Relaxed surfaces of Ni2Pd4Sc (P21/m)

Miller indices refer to the conventional cell with roughly a = 4.0 Å, b = 3.9 Å, c = 25.1 Å, beta = 90.0°. A slab's termination, or an adsorbate's site, needn't be the most stable one. Unless it was free, the lattice is the bulk crystal's, which may come from another functional.

A (001) slab (8 Ni, 16 Pd and 4 Sc atoms, net moment 6.6 μB), relaxed in r2SCAN:
28
Lattice="3.9542 0 0 0 4.004 0 0 0 38.0045" pbc="T T F"
Pd 0.989 1.989 7.49
Pd 2.966 3.991 7.495
Pd 2.966 1.989 9.424
Sc 0.989 3.992 9.377
Pd 0.989 1.992 11.401
Pd 2.966 3.99 11.403
Sc 0.989 0.008 13.348
Pd 2.966 1.987 13.376
Pd 0.989 2.039 15.36
Pd 2.966 3.952 15.36
Ni 0.989 0.149 17.031
Ni 2.966 1.853 17.023
Ni 0.989 2.197 18.334
Ni 2.966 3.808 18.338
Ni 0.989 0.196 19.666
Ni 2.966 1.808 19.671
Ni 0.989 2.151 20.982
Ni 2.966 3.855 20.974
Pd 0.989 0.052 22.645
Pd 2.966 1.965 22.644
Pd 0.989 2.017 24.628
Sc 2.966 3.996 24.657
Pd 0.989 0.014 26.602
Pd 2.966 2.012 26.603
Sc 2.966 0.012 28.628
Pd 0.989 2.015 28.581
Pd 0.989 0.013 30.509
Pd 2.966 2.015 30.515
